Relaxed structures: amorphous B73H27 at 2.115 g/cm³

A learned potential made each cell by melting and quenching, and DFT then relaxed it at 0 K.

A cell of the glass, at a fixed density (B89H33), relaxed in r2SCAN+rVV10:
122
Lattice="9.211 0 0 0 9.211 0 0 0 9.211" pbc="T T T"
B 0.7 2.874 0.026
B 3.578 2.684 0.136
B 6.723 2.602 0.166
B 6.18 5.338 0.155
B 5.154 6.73 0.251
B 7.915 5.757 0.501
B 0.48 5.69 0.688
B 3.177 4.224 0.892
B 1.378 4.313 0.871
H 8.642 8.147 0.932
H 3.444 0.248 1.046
H 0.433 0.521 0.968
B 2.905 1.297 1.03
B 1.162 1.437 0.999
B 4.597 5.271 1.143
B 7.784 7.38 1.228
H 6.023 8.947 1.227
B 1.258 7.208 1.4
B 6.124 7.807 1.402
H 1.493 8.358 1.384
B 0.796 2.938 1.745
H 3.564 7.585 1.722
B 6.486 2.678 1.847
B 4.585 7.004 1.767
B 3.519 2.73 1.859
H 8.841 3.434 1.874
H 7.984 0.705 1.961
B 5.669 4.316 2.291
B 8.358 6.077 2.308
H 5.059 0.492 2.366
B 2.061 1.944 2.407
B 2.19 3.755 2.355
H 1.896 6.672 2.414
B 7.42 1.441 2.68
B 4.92 2.845 2.708
B 5.692 1.359 2.808
B 8.091 3.001 2.776
B 4.662 5.751 2.799
B 7.361 7.485 2.836
B 0.74 6.855 2.943
B 7.423 4.613 2.982
H 3.562 8.634 2.982
H 3.454 5.852 3.152
H 0.622 8.164 3.206
B 5.71 7.008 3.27
H 7.883 8.422 3.289
B 5.906 5.175 3.717
B 2.045 1.099 3.826
B 2.083 4.455 3.9
B 7.314 6.183 3.93
B 3.027 8.889 3.981
H 5.288 7.679 4.13
B 6.663 0.95 4.172
B 8.268 1.869 4.158
B 1.21 5.935 4.211
B 1.314 8.679 4.193
B 5.015 1.98 4.272
B 4.89 3.741 4.324
B 8.353 3.697 4.304
B 2.989 5.918 4.327
H 6.599 9.025 4.438
B 0.505 1.064 4.666
B 0.598 4.443 4.737
B 3.55 1.166 4.787
B 6.971 4.712 4.903
B 2.617 7.534 4.893
B 3.456 4.329 5.013
H 8.257 8.419 5.234
H 3.801 5.629 5.255
B 1.954 1.847 5.454
B 1.911 3.519 5.454
B 0.129 8.8 5.471
B 5.676 2.979 5.644
H 5.022 8.486 5.619
B 3.874 8.747 5.636
B 6.74 1.708 5.676
B 7.47 3.228 5.724
B 0.368 5.965 5.708
B 7.724 6.102 5.754
H 7.085 7.047 6.101
B 1.215 7.452 6.098
B 0.445 1.123 6.36
B 3.404 1.111 6.464
B 0.786 4.35 6.466
B 2.947 7.465 6.533
B 7.156 4.666 6.702
B 5.1 1.848 6.944
B 4.725 3.616 6.87
B 2.837 4.055 6.874
H 3.57 6.527 6.881
H 6.646 8.846 6.876
B 8.231 1.859 6.977
B 8.776 5.374 7.036
B 6.685 0.792 7.107
B 8.49 3.633 7.068
B 0.509 8.852 7.091
H 3.027 5.149 7.326
B 1.907 0.784 7.424
B 3.305 8.909 7.362
B 3.485 2.581 7.615
H 5.199 5.59 7.588
B 1.874 8.094 7.659
B 5.806 4.582 7.809
H 8.885 8.712 7.906
H 6.914 7.561 8.135
H 8.855 7.282 8.189
H 4.054 8.9 8.261
B 5.058 2.918 8.416
B 9.11 6.163 8.408
B 7.523 1.287 8.543
B 5.836 1.38 8.507
B 8.347 2.819 8.557
B 7.277 4.212 8.59
H 4.497 7.124 8.57
B 2.219 3.603 8.665
B 2.044 1.805 8.761
H 2.591 6.206 8.879
H 1.634 7.994 8.884
B 1.519 6.695 8.984
H 7.969 0.416 9.183
H 5.191 0.662 9.171
B 6.786 6.996 9.154

A cell of the glass, at a fixed density (B89H33), relaxed in r2SCAN+rVV10:
122
Lattice="9.211 0 0 0 9.211 0 0 0 9.211" pbc="T T T"
B 7.795 0.485 0.042
B 2.573 8.495 0.037
B 7.782 2.162 0.07
H 0.551 5.258 0.114
H 4.885 5.056 0.258
B 4.201 7.646 0.421
B 2.582 6.724 0.545
B 7.122 6.916 0.704
B 2.878 2.046 0.957
B 8.79 7.561 1.043
B 4.902 0.082 1.066
B 1.205 1.722 1.077
B 4.806 1.8 1.061
B 6.724 4.222 1.07
B 2.296 0.408 1.204
B 7.368 8.626 1.226
H 9.058 5.014 1.446
B 7.503 2.84 1.544
B 5.244 4.797 1.486
B 5.674 7.724 1.458
H 1.695 4.216 1.669
B 8.286 6.092 1.693
H 2.332 6.496 1.67
B 5.817 2.835 1.902
B 1.87 3.08 1.967
B 6.539 5.825 1.977
B 0.919 0.498 2.15
B 3.647 0.911 2.074
B 8.152 4.421 2.15
B 8.825 8.724 2.216
B 6.054 8.928 2.402
H 3.521 3.795 2.671
B 3.275 2.553 2.869
B 4.729 3.754 2.87
B 4.586 5.45 2.887
H 3.5 5.894 2.922
H 2.563 7.899 2.944
B 7.113 2.019 2.996
B 0.702 2.087 2.956
B 8.521 2.918 2.957
B 9.049 7.048 2.969
B 2.439 9.07 2.969
B 7.448 0.341 3.113
H 0.901 6.549 3.155
B 7.708 5.822 3.342
B 5.31 7.698 3.326
H 4.149 7.672 3.416
B 3.696 0.999 3.696
B 6.064 6.051 3.726
B 0.953 0.404 3.806
B 5.783 2.836 3.835
B 1.897 3.114 3.762
B 8.856 8.58 3.842
B 8.398 4.354 3.901
H 1.873 4.257 4.069
B 5.965 9.144 4.098
B 5.163 4.617 4.274
B 7.469 3.008 4.378
B 5.078 1.402 4.512
H 0.161 4.696 4.462
B 8.08 7.191 4.552
B 2.367 0.455 4.714
B 1.268 1.81 4.723
B 2.925 2.084 4.699
B 6.864 4.667 4.715
B 6.31 7.53 4.762
B 7.529 8.784 4.801
H 1.157 6.953 5.077
H 4.409 4.715 5.163
H 3.835 6.65 5.197
H 8.484 6.565 5.45
B 7.792 2.307 5.844
H 3.284 2.697 5.78
H 7.006 5.016 5.84
H 5.849 7.112 5.754
B 8.138 0.603 5.978
B 0.229 1.824 5.96
B 4.502 2.215 5.984
B 5.225 0.704 6.079
B 1.633 7.201 6.121
B 2.576 8.615 6.05
B 3.42 7.034 6.23
H 4.996 3.234 6.298
H 9.11 4.349 6.404
H 1.869 4.754 6.379
B 6.711 1.234 6.659
B 4.16 8.698 6.686
B 8.882 3.265 6.785
H 4.569 4.908 6.971
B 2.108 5.707 7.047
B 0.204 0.549 7.117
H 8.731 6.492 7.241
B 3.871 5.748 7.418
B 0.654 6.772 7.434
H 7.208 8.074 7.377
B 1.272 8.447 7.372
B 4.118 1.25 7.485
B 0.834 2.158 7.528
H 2.017 2.795 7.545
H 5.844 7.114 7.539
B 7.287 2.822 7.568
H 6.513 3.718 7.578
B 7.622 9.155 7.567
B 2.747 0.157 7.663
B 4.708 7.274 7.772
B 2.576 1.786 8.167
B 6.678 1.276 8.321
B 4.221 8.847 8.425
B 8.904 3.051 8.451
B 9.16 8.912 8.519
H 4.455 3.471 8.561
B 2.752 5.312 8.654
B 4.021 2.421 8.847
B 1.25 5.975 8.761
H 6.977 6.512 8.818
B 5.169 1.046 8.855
B 0.138 1.47 9.049
B 0.941 7.619 9.008
H 0.064 3.951 9.074
H 2.682 4.219 9.06
B 4.167 6.088 9.073
H 6.914 4.491 9.157

A cell of the glass, at a fixed density (B89H33), relaxed in r2SCAN+rVV10:
122
Lattice="9.211 0 0 0 9.211 0 0 0 9.211" pbc="T T T"
H 3.215 4.136 0.044
H 6.118 5.442 0.033
H 5.815 2.961 0.189
B 0.297 8.251 0.235
H 6.539 0.825 0.347
B 0.449 4 0.285
B 1.893 7.742 0.269
B 5.194 7.751 0.303
B 3.263 5.355 0.394
H 3.105 2.395 0.616
B 0.476 6.67 0.717
H 1.703 1.091 0.871
B 8.009 7.667 0.923
B 1.394 9.205 1.124
B 5.424 2.852 1.291
H 8.497 1.075 1.434
H 0.559 3.91 1.538
B 7.492 5.037 1.454
B 2.499 6.471 1.461
B 3.746 2.561 1.588
B 9.159 5.157 1.649
B 4.211 5.961 1.591
B 2.76 8.321 1.582
B 8.821 9.172 1.567
B 4.448 8.838 1.705
B 5.236 7.234 1.984
B 4.454 4.275 2.09
B 7.001 6.701 2.073
B 4.854 1.322 2.179
B 1.089 6.163 2.185
B 6.33 3.899 2.332
H 7.364 1.579 2.522
B 7.705 8.238 2.512
B 6.345 2.149 2.589
H 1.862 3.669 2.604
B 3.646 7.31 2.613
B 2.978 3.413 2.834
B 1.348 8.902 2.776
H 0.501 1.987 2.932
H 6.625 8.918 2.877
B 7.285 5.207 3.061
B 3.47 1.714 3.168
B 6.283 7.675 3.222
B 0.91 7.373 3.293
B 0.748 1.057 3.616
B 0.563 5.659 3.596
B 8.927 8.628 3.593
B 5.566 4.692 3.69
B 2.496 7.991 3.77
B 2.377 0.552 3.853
B 5.12 1.891 3.922
B 3.783 4.568 3.904
B 6.403 3.139 3.962
H 0.428 3.251 4.262
B 3.55 2.906 4.372
B 8.338 5.484 4.498
B 6.564 5.892 4.462
B 3.344 6.31 4.458
H 5.429 0.954 4.573
H 7.378 3.119 4.62
B 1.991 5.219 4.647
B 9.083 7.032 4.593
B 0.445 4.349 4.663
B 1.667 6.966 4.793
B 5.846 7.518 4.828
B 8.87 0.687 4.882
B 5.013 3.561 4.85
H 7.997 1.472 4.979
B 1.396 0.979 5.204
H 2.837 2.769 5.263
B 8.426 8.367 5.437
B 2.103 8.569 5.517
H 6.463 5.285 5.71
H 3.804 1.442 5.842
H 1.753 1.874 5.843
B 4.33 6.862 5.762
B 5.032 8.581 5.812
H 5.16 3.605 6.009
B 6.09 6.431 6.073
B 0.637 7.498 6.085
B 6.873 8.099 6.105
B 1.27 4.674 6.167
B 8.772 4.844 6.173
B 0.556 9.189 6.234
H 9.196 2.332 6.257
H 6.55 1.461 6.403
B 4.25 0.627 6.547
B 3.379 8.278 6.554
B 5.962 0.561 6.899
B 0.217 3.227 6.946
H 3.102 3.181 6.976
H 6.751 3.575 7.012
B 0.508 6.116 6.989
H 4.898 4.668 7.236
B 4.904 5.843 7.21
H 0.527 0.497 7.279
B 2.086 3.701 7.266
B 3.303 6.574 7.282
B 7.793 3.996 7.379
B 2.014 5.497 7.455
B 7.073 6.944 7.459
B 8.197 5.697 7.609
B 7.183 8.766 7.626
H 8.102 0.267 7.695
B 3.25 0.272 7.877
H 2.224 0.807 7.926
B 4.715 1.148 8.082
H 4.718 2.313 8.194
B 3.128 7.866 8.349
H 0.096 8.548 8.346
B 1.152 2.894 8.457
B 8.607 3.01 8.572
B 5.872 6.4 8.617
B 0.452 5.587 8.704
B 4.242 6.463 8.693
B 5.993 0.13 8.773
H 1.543 1.863 8.777
B 1.946 4.435 8.799
H 8.089 2.008 8.916
B 6.834 7.772 8.948
B 8.11 4.613 9.036
B 4.225 9.107 9.188
